Relaxed structures: R-3m Pt2Te3(0001) on Pnma GdAlO3(110)

7 cells of Pt2Te3(0001) on 2 of GdAlO3(110), with [5-4-10] along [001]; the film is strained by −1.1% and −1.8% in the plane and +2.4% along its normal. The learned potential PET-MAD placed the film on the substrate, for up to three pairs of terminations. DFT then relaxed up to 6 Å on each side of the interface, with the rest of the substrate held and the rest of the film rigid, and the same atoms of each slab alone.

The interface (36 Al, 36 Gd, 108 O, 28 Pt and 42 Te atoms), relaxed in r2SCAN+rVV10:
250
Lattice="-10.4287 0 0 -5.2143 -9.0917 0 0 0 50.4" pbc="T T F"
O -8.038 -0.488 6.501
O -2.824 -0.488 6.501
Gd -12.876 -7.48 6.724
Gd -7.662 -7.48 6.724
O -10.673 -7.515 6.901
O -5.459 -7.515 6.901
O -12.123 -5.355 7.115
O -6.909 -5.355 7.115
Al -10.584 -5.944 7.897
Al -5.369 -5.944 7.897
Al -7.847 -1.357 7.951
Al -2.632 -1.357 7.951
O -14.079 -6.851 8.507
O -8.865 -6.851 8.507
Gd -10.328 -8.76 8.728
Gd -5.113 -8.76 8.728
O -9.969 -4.431 8.703
O -4.755 -4.431 8.703
O -6.823 -2.531 8.775
O -1.609 -2.531 8.775
O -9.35 -1.684 8.849
O -4.135 -1.684 8.849
O -12.55 -9 8.966
O -7.335 -9 8.966
Gd -12.986 -4.615 8.981
Gd -7.772 -4.615 8.981
O -11.48 -6.618 9.339
O -6.266 -6.618 9.339
Al -10.444 -2.935 9.758
Al -5.229 -2.935 9.758
Al -13.018 -7.454 9.999
Al -7.804 -7.454 9.999
O -14.529 -8.363 10.669
O -9.314 -8.363 10.669
O -13.467 -5.903 10.936
O -8.252 -5.903 10.936
O -11.533 -4.059 10.925
O -6.318 -4.059 10.925
Gd -7.875 -1.312 10.865
Gd -2.661 -1.312 10.865
O -8.944 -3.298 10.985
O -3.729 -3.298 10.985
O -10.865 -1.476 11.052
O -5.651 -1.476 11.052
Gd -10.466 -6.05 11.237
Gd -5.252 -6.05 11.237
O -11.955 -8.099 11.393
O -6.741 -8.099 11.393
Al -7.821 -4.433 12.028
Al -2.606 -4.433 12.028
Al -10.445 -9.004 12.061
Al -5.231 -9.004 12.061
O -8.94 -0.799 12.801
O -3.725 -0.799 12.801
Gd -10.379 -2.813 12.954
Gd -5.165 -2.813 12.954
O -10.032 -7.436 13.063
O -4.817 -7.436 13.063
O -11.918 -5.565 13.11
O -6.704 -5.565 13.11
O -9.311 -4.857 13.149
O -4.096 -4.857 13.149
O -7.425 -2.986 13.196
O -2.21 -2.986 13.196
Gd -12.986 -7.609 13.305
Gd -7.772 -7.609 13.305
O -6.332 -0.531 13.458
O -1.118 -0.531 13.458
Al -10.429 -5.977 14.204
Al -5.214 -5.977 14.204
Al -7.822 -1.431 14.204
Al -2.607 -1.431 14.204
O -9.311 -2.331 14.95
O -4.096 -2.331 14.95
Gd -7.871 -4.345 15.103
Gd -2.657 -4.345 15.103
O -13.433 -8.969 15.212
O -8.218 -8.969 15.212
O -11.547 -7.097 15.259
O -6.332 -7.097 15.259
O -8.94 -6.389 15.298
O -3.725 -6.389 15.298
O -10.826 -4.518 15.345
O -5.611 -4.518 15.345
Gd -5.264 -0.049 15.454
Gd -0.05 -0.049 15.454
O -6.704 -2.063 15.607
O -1.489 -2.063 15.607
Al -13.036 -7.509 16.353
Al -7.822 -7.509 16.353
Al -10.429 -2.963 16.353
Al -5.214 -2.963 16.353
O -8.94 -3.864 17.099
O -3.725 -3.864 17.099
Gd -10.379 -5.877 17.252
Gd -5.165 -5.877 17.252
O -11.918 -8.629 17.407
O -6.704 -8.629 17.407
O -14.525 -7.921 17.447
O -9.311 -7.921 17.447
O -10.032 -1.409 17.361
O -4.817 -1.409 17.361
O -12.639 -6.05 17.494
O -7.425 -6.05 17.494
Gd -7.772 -1.581 17.603
Gd -2.558 -1.581 17.603
O -11.547 -3.595 17.756
O -6.332 -3.595 17.756
Al -10.429 -9.041 18.502
Al -5.214 -9.041 18.502
Al -7.822 -4.495 18.502
Al -2.607 -4.495 18.502
O -9.311 -5.396 19.248
O -4.096 -5.396 19.248
Gd -13.086 -7.409 19.401
Gd -7.871 -7.409 19.401
O -8.218 -2.941 19.509
O -3.004 -2.941 19.509
O -10.826 -7.582 19.643
O -5.611 -7.582 19.643
O -6.332 -1.07 19.556
O -1.118 -1.07 19.556
O -8.94 -0.361 19.596
O -3.725 -0.361 19.596
Gd -10.478 -3.114 19.751
Gd -5.264 -3.114 19.751
O -11.918 -5.127 19.905
O -6.704 -5.127 19.905
Al -5.215 -6.024 20.644
Al -10.422 -6.021 20.651
Al -7.818 -1.486 20.67
Al -2.607 -1.484 20.675
O -14.152 -6.89 21.36
O -8.932 -6.897 21.365
Gd -10.39 -8.98 21.514
Gd -5.191 -8.992 21.506
O -10.037 -4.469 21.691
O -4.834 -4.485 21.723
O -11.882 -2.577 21.709
O -6.675 -2.595 21.727
O -7.424 -0.005 21.741
Gd -12.995 -4.578 21.836
O -9.291 -1.906 21.776
O -4.077 -1.919 21.795
O -2.227 -0.007 21.762
Gd -7.787 -4.595 21.86
O -11.554 -6.663 22.027
O -6.364 -6.661 22.025
Al -13.037 -7.56 22.711
Al -7.835 -7.558 22.732
Al -10.42 -2.966 22.945
Al -5.22 -2.983 22.974
O -14.548 -8.38 23.392
O -9.338 -8.383 23.433
Gd -7.892 -1.305 23.742
O -13.421 -6.014 23.769
O -8.264 -6.037 23.828
O -11.556 -4.136 23.842
Gd -2.653 -1.317 23.763
Gd -5.238 -6.179 23.909
O -6.351 -4.184 23.911
O -8.88 -3.423 23.942
Gd -10.547 -6.19 23.99
O -3.68 -3.438 23.986
O -5.649 -1.47 23.981
O -10.836 -1.434 23.958
O -11.965 -8.206 24.171
O -6.737 -8.184 24.202
Al -10.297 -9.056 24.835
Al -15.489 -8.998 24.825
Al -12.997 -4.54 24.78
Al -7.841 -4.539 24.812
O -3.568 -0.567 25.639
O -8.776 -0.546 25.63
O -10.257 -7.484 25.825
O -4.92 -7.39 25.768
Gd -13.105 -7.545 26.05
Gd -8.014 -7.497 25.969
O -12.664 -5.377 26.21
O -7.825 -5.298 26.333
Te -10.298 -5.339 28.837
Te -6.536 -4.049 28.838
Te -2.813 -2.765 28.861
Te -9.539 -1.461 28.868
Te -5.842 -0.155 28.851
Te -7.271 -7.971 28.972
Te -14 -6.64 28.982
Pt -13.269 -8.826 30.327
Pt -9.554 -7.506 30.272
Pt -5.819 -6.199 30.318
Pt -12.502 -4.907 30.314
Pt -8.787 -3.627 30.265
Pt -5.067 -2.324 30.274
Pt -1.336 -1.044 30.319
Te -5.066 -8.389 31.737
Te -11.762 -7.081 31.696
Te -8.072 -5.774 31.678
Te -4.335 -4.452 31.693
Te -11.009 -3.188 31.679
Te -7.298 -1.911 31.676
Te -3.593 -0.586 31.703
Te -7.321 -7.897 34.388
Te -14.025 -6.599 34.388
Te -10.301 -5.3 34.388
Te -6.576 -4.001 34.388
Te -2.852 -2.702 34.388
Te -9.556 -1.403 34.388
Te -5.831 -0.104 34.388
Pt -13.287 -8.761 35.634
Pt -9.562 -7.463 35.634
Pt -5.838 -6.164 35.634
Pt -12.542 -4.865 35.634
Pt -8.818 -3.566 35.634
Pt -5.093 -2.267 35.634
Pt -1.368 -0.969 35.634
Pt -5.097 -8.329 37.125
Pt -11.801 -7.03 37.125
Pt -8.076 -5.731 37.125
Pt -4.352 -4.433 37.125
Pt -11.056 -3.134 37.125
Pt -7.331 -1.835 37.125
Pt -3.607 -0.536 37.125
Te -7.336 -7.893 38.369
Te -14.041 -6.594 38.369
Te -10.316 -5.296 38.369
Te -6.591 -3.997 38.369
Te -2.867 -2.698 38.369
Te -9.571 -1.399 38.369
Te -5.846 -0.1 38.369
Te -13.301 -8.743 41.106
Te -9.576 -7.444 41.106
Te -5.852 -6.145 41.106
Te -12.556 -4.846 41.106
Te -8.832 -3.547 41.106
Te -5.107 -2.249 41.106
Te -1.382 -0.95 41.106
Pt -5.112 -8.307 42.513
Pt -11.816 -7.008 42.513
Pt -8.092 -5.709 42.513
Pt -4.367 -4.41 42.513
Pt -11.071 -3.112 42.513
Pt -7.347 -1.813 42.513
Pt -3.622 -0.514 42.513
Te -7.354 -7.871 43.942
Te -14.058 -6.572 43.942
Te -10.333 -5.273 43.942
Te -6.609 -3.974 43.942
Te -2.884 -2.675 43.942
Te -9.588 -1.377 43.942
Te -5.864 -0.078 43.942

The strained slab of R-3m Pt2Te3(0001) alone (28 Pt and 42 Te atoms), relaxed in r2SCAN+rVV10:
70
Lattice="-10.4287 0 0 -5.2143 -9.0917 0 0 0 28.8" pbc="T T F"
Te -7.262 -7.974 6.878
Te -13.966 -6.676 6.878
Te -10.241 -5.377 6.878
Te -6.517 -4.078 6.878
Te -2.792 -2.779 6.878
Te -9.496 -1.48 6.878
Te -5.772 -0.181 6.878
Pt -13.225 -8.836 8.293
Pt -9.501 -7.538 8.293
Pt -5.776 -6.239 8.293
Pt -12.48 -4.94 8.293
Pt -8.756 -3.641 8.293
Pt -5.031 -2.342 8.293
Pt -1.307 -1.044 8.293
Te -5.035 -8.402 9.687
Te -11.739 -7.103 9.687
Te -8.014 -5.804 9.687
Te -4.29 -4.505 9.687
Te -10.994 -3.206 9.687
Te -7.269 -1.907 9.687
Te -3.545 -0.609 9.687
Te -7.281 -7.944 12.409
Te -13.985 -6.645 12.409
Te -10.26 -5.346 12.409
Te -6.536 -4.048 12.409
Te -2.811 -2.749 12.409
Te -9.515 -1.45 12.409
Te -5.791 -0.151 12.409
Pt -13.247 -8.808 13.655
Pt -9.522 -7.509 13.655
Pt -5.798 -6.21 13.655
Pt -12.502 -4.912 13.655
Pt -8.777 -3.613 13.655
Pt -5.053 -2.314 13.655
Pt -1.328 -1.015 13.655
Pt -5.056 -8.376 15.146
Pt -11.76 -7.077 15.146
Pt -8.036 -5.778 15.146
Pt -4.311 -4.479 15.146
Pt -11.015 -3.181 15.146
Pt -7.291 -1.882 15.146
Pt -3.566 -0.583 15.146
Te -7.296 -7.94 16.39
Te -14 -6.641 16.39
Te -10.276 -5.342 16.39
Te -6.551 -4.043 16.39
Te -2.826 -2.745 16.39
Te -9.531 -1.446 16.39
Te -5.806 -0.147 16.39
Te -13.261 -8.79 19.127
Te -9.536 -7.491 19.127
Te -5.811 -6.192 19.127
Te -12.516 -4.893 19.127
Te -8.791 -3.594 19.127
Te -5.067 -2.295 19.127
Te -1.342 -0.997 19.127
Pt -5.072 -8.354 20.534
Pt -11.776 -7.055 20.534
Pt -8.051 -5.756 20.534
Pt -4.327 -4.457 20.534
Pt -11.031 -3.159 20.534
Pt -7.306 -1.86 20.534
Pt -3.582 -0.561 20.534
Te -7.313 -7.918 21.963
Te -14.017 -6.619 21.963
Te -10.293 -5.32 21.963
Te -6.568 -4.021 21.963
Te -2.844 -2.722 21.963
Te -9.548 -1.423 21.963
Te -5.823 -0.125 21.963

The interface (36 Al, 36 Gd, 108 O, 28 Pt and 42 Te atoms), relaxed in r2SCAN+rVV10:
250
Lattice="-10.4287 0 0 -5.2143 -9.0917 0 0 0 50.4" pbc="T T F"
O -8.274 -2.665 6.772
O -3.059 -2.665 6.772
O -11.414 -4.904 7.009
O -6.199 -4.904 7.009
Gd -10.372 -2.862 6.99
Gd -5.157 -2.862 6.99
O -6.078 -0.889 6.999
O -0.863 -0.889 6.999
Al -7.61 -1.441 7.865
Al -2.396 -1.441 7.865
Al -10.385 -5.786 8.081
Al -5.171 -5.786 8.081
O -14.277 -6.902 8.34
O -9.062 -6.902 8.34
Gd -10.439 -8.823 8.677
Gd -5.225 -8.823 8.677
Gd -12.844 -4.526 8.879
Gd -7.63 -4.526 8.879
O -9.807 -4.284 8.854
O -4.593 -4.284 8.854
O -9.313 -1.656 8.941
O -4.098 -1.656 8.941
O -12.662 -9.019 8.979
O -7.447 -9.019 8.979
O -11.874 -2.561 8.956
O -6.659 -2.561 8.956
O -11.565 -6.542 9.196
O -6.35 -6.542 9.196
Al -13.11 -7.434 9.876
Al -7.896 -7.434 9.876
Al -10.366 -2.882 10.014
Al -5.151 -2.882 10.014
O -14.589 -8.315 10.677
O -9.375 -8.315 10.677
O -13.5 -5.843 10.833
O -8.285 -5.843 10.833
Gd -7.891 -1.22 10.863
Gd -2.676 -1.22 10.863
O -11.477 -4.091 11.002
O -6.263 -4.091 11.002
O -8.907 -3.218 11.108
O -3.693 -3.218 11.108
O -10.874 -1.457 11.143
O -5.659 -1.457 11.143
Gd -10.5 -6.111 11.274
Gd -5.286 -6.111 11.274
O -11.978 -8.054 11.372
O -6.764 -8.054 11.372
Al -7.822 -4.42 12.048
Al -2.607 -4.42 12.048
Al -10.449 -8.994 12.098
Al -5.235 -8.994 12.098
O -8.94 -0.799 12.84
O -3.725 -0.799 12.84
Gd -10.379 -2.813 12.993
Gd -5.165 -2.813 12.993
O -10.032 -7.436 13.102
O -4.817 -7.436 13.102
O -11.918 -5.565 13.149
O -6.704 -5.565 13.149
O -9.311 -4.857 13.189
O -4.096 -4.857 13.189
O -7.425 -2.986 13.235
O -2.21 -2.986 13.235
Gd -12.986 -7.609 13.344
Gd -7.772 -7.609 13.344
O -6.332 -0.531 13.497
O -1.118 -0.531 13.497
Al -10.429 -5.977 14.243
Al -5.214 -5.977 14.243
Al -7.822 -1.431 14.243
Al -2.607 -1.431 14.243
O -9.311 -2.331 14.989
O -4.096 -2.331 14.989
Gd -7.871 -4.345 15.142
Gd -2.657 -4.345 15.142
O -13.433 -8.969 15.251
O -8.218 -8.969 15.251
O -11.547 -7.097 15.298
O -6.332 -7.097 15.298
O -8.94 -6.389 15.337
O -3.725 -6.389 15.337
O -10.826 -4.518 15.384
O -5.611 -4.518 15.384
Gd -5.264 -0.049 15.493
Gd -0.05 -0.049 15.493
O -6.704 -2.063 15.646
O -1.489 -2.063 15.646
Al -13.036 -7.509 16.392
Al -7.822 -7.509 16.392
Al -10.429 -2.963 16.392
Al -5.214 -2.963 16.392
O -8.94 -3.864 17.138
O -3.725 -3.864 17.138
Gd -10.379 -5.877 17.291
Gd -5.165 -5.877 17.291
O -11.918 -8.629 17.447
O -6.704 -8.629 17.447
O -10.032 -1.409 17.4
O -4.817 -1.409 17.4
O -14.525 -7.921 17.486
O -9.311 -7.921 17.486
O -12.639 -6.05 17.533
O -7.425 -6.05 17.533
Gd -7.772 -1.581 17.642
Gd -2.558 -1.581 17.642
O -11.547 -3.595 17.795
O -6.332 -3.595 17.795
Al -10.429 -9.041 18.541
Al -5.214 -9.041 18.541
Al -7.822 -4.495 18.541
Al -2.607 -4.495 18.541
O -9.311 -5.396 19.287
O -4.096 -5.396 19.287
Gd -13.086 -7.409 19.44
Gd -7.871 -7.409 19.44
O -8.218 -2.941 19.549
O -3.004 -2.941 19.549
O -6.332 -1.07 19.595
O -1.118 -1.07 19.595
O -8.94 -0.361 19.635
O -3.725 -0.361 19.635
O -10.826 -7.582 19.682
O -5.611 -7.582 19.682
Gd -10.478 -3.114 19.791
Gd -5.264 -3.114 19.791
O -11.918 -5.127 19.944
O -6.704 -5.127 19.944
Al -10.428 -6.036 20.69
Al -5.211 -6.033 20.691
Al -7.827 -1.495 20.74
Al -2.612 -1.495 20.735
Gd -10.373 -8.931 21.548
Gd -5.154 -8.928 21.544
O -14.14 -6.94 21.459
O -8.93 -6.948 21.454
O -10.047 -4.499 21.681
O -4.826 -4.5 21.697
O -11.946 -2.662 21.701
O -6.723 -2.663 21.698
O -9.366 -1.876 21.765
O -4.142 -1.877 21.78
Gd -12.987 -4.686 21.922
Gd -7.783 -4.679 21.908
O -7.407 -0.061 21.941
O -2.192 -0.063 21.94
O -11.529 -6.705 22.095
O -6.317 -6.705 22.085
Al -10.496 -3.029 22.778
Al -5.281 -3.03 22.792
Al -12.969 -7.574 22.927
Al -7.759 -7.571 22.919
O -14.489 -8.435 23.626
O -9.269 -8.444 23.634
O -8.161 -5.983 23.828
O -9.008 -3.389 23.8
O -3.798 -3.383 23.843
O -13.371 -5.986 23.852
O -11.57 -4.216 23.875
O -6.362 -4.214 23.885
O -10.981 -1.586 23.911
O -5.759 -1.583 23.911
Gd -2.774 -1.406 23.939
Gd -7.986 -1.406 23.975
Gd -10.414 -6.16 24.091
Gd -5.201 -6.164 24.074
O -11.786 -8.111 24.445
O -6.578 -8.108 24.436
Al -10.451 -0.088 24.727
Al -5.232 -0.095 24.736
Al -2.823 -4.463 24.938
Al -8.017 -4.443 24.9
O -9.497 -5.011 25.817
O -4.341 -5.015 25.82
Gd -10.453 -3.016 25.828
O -4.231 -0.958 25.842
O -9.441 -0.935 25.826
O -7.466 -3.052 25.895
Gd -5.273 -3.003 25.872
O -2.199 -3.159 25.974
Te -8.269 -8.585 28.69
Te -4.578 -7.301 28.683
Te -11.292 -5.991 28.663
Te -7.536 -4.729 28.714
Te -6.814 -0.795 28.671
Te -3.829 -3.369 28.759
Te -10.547 -2.075 28.819
Pt -10.535 -8.156 30.083
Pt -6.803 -6.865 30.141
Pt -13.522 -5.561 30.1
Pt -9.795 -4.272 30.12
Pt -6.077 -2.958 30.132
Pt -9.036 -0.349 30.128
Pt -2.357 -1.645 30.159
Te -12.764 -7.709 31.486
Te -9.051 -6.438 31.5
Te -5.324 -5.118 31.521
Te -12.036 -3.843 31.532
Te -8.312 -2.533 31.533
Te -4.604 -1.205 31.514
Te -6.061 -9.01 31.552
Te -8.331 -8.538 34.211
Te -4.607 -7.239 34.211
Te -11.311 -5.94 34.211
Te -7.587 -4.642 34.211
Te -3.862 -3.343 34.211
Te -10.566 -2.044 34.211
Te -6.842 -0.745 34.211
Pt -10.573 -8.103 35.457
Pt -6.848 -6.804 35.457
Pt -13.552 -5.506 35.457
Pt -9.828 -4.207 35.457
Pt -6.104 -2.908 35.457
Pt -2.379 -1.609 35.457
Pt -9.083 -0.31 35.457
Pt -6.107 -8.97 36.949
Pt -12.811 -7.671 36.949
Pt -9.087 -6.372 36.949
Pt -5.362 -5.073 36.949
Pt -12.066 -3.775 36.949
Pt -8.342 -2.476 36.949
Pt -4.617 -1.177 36.949
Te -8.347 -8.534 38.192
Te -4.622 -7.235 38.192
Te -11.327 -5.936 38.192
Te -7.602 -4.637 38.192
Te -3.877 -3.339 38.192
Te -10.582 -2.04 38.192
Te -6.857 -0.741 38.192
Te -10.587 -8.085 40.929
Te -6.862 -6.786 40.929
Te -13.567 -5.487 40.929
Te -9.842 -4.188 40.929
Te -6.117 -2.889 40.929
Te -2.393 -1.591 40.929
Te -9.097 -0.292 40.929
Pt -6.123 -8.948 42.336
Pt -12.827 -7.649 42.336
Pt -9.102 -6.35 42.336
Pt -5.378 -5.051 42.336
Pt -12.082 -3.752 42.336
Pt -8.357 -2.454 42.336
Pt -4.633 -1.155 42.336
Te -8.364 -8.511 43.765
Te -4.639 -7.213 43.765
Te -11.344 -5.914 43.765
Te -7.619 -4.615 43.765
Te -3.894 -3.316 43.765
Te -10.599 -2.017 43.765
Te -6.874 -0.719 43.765
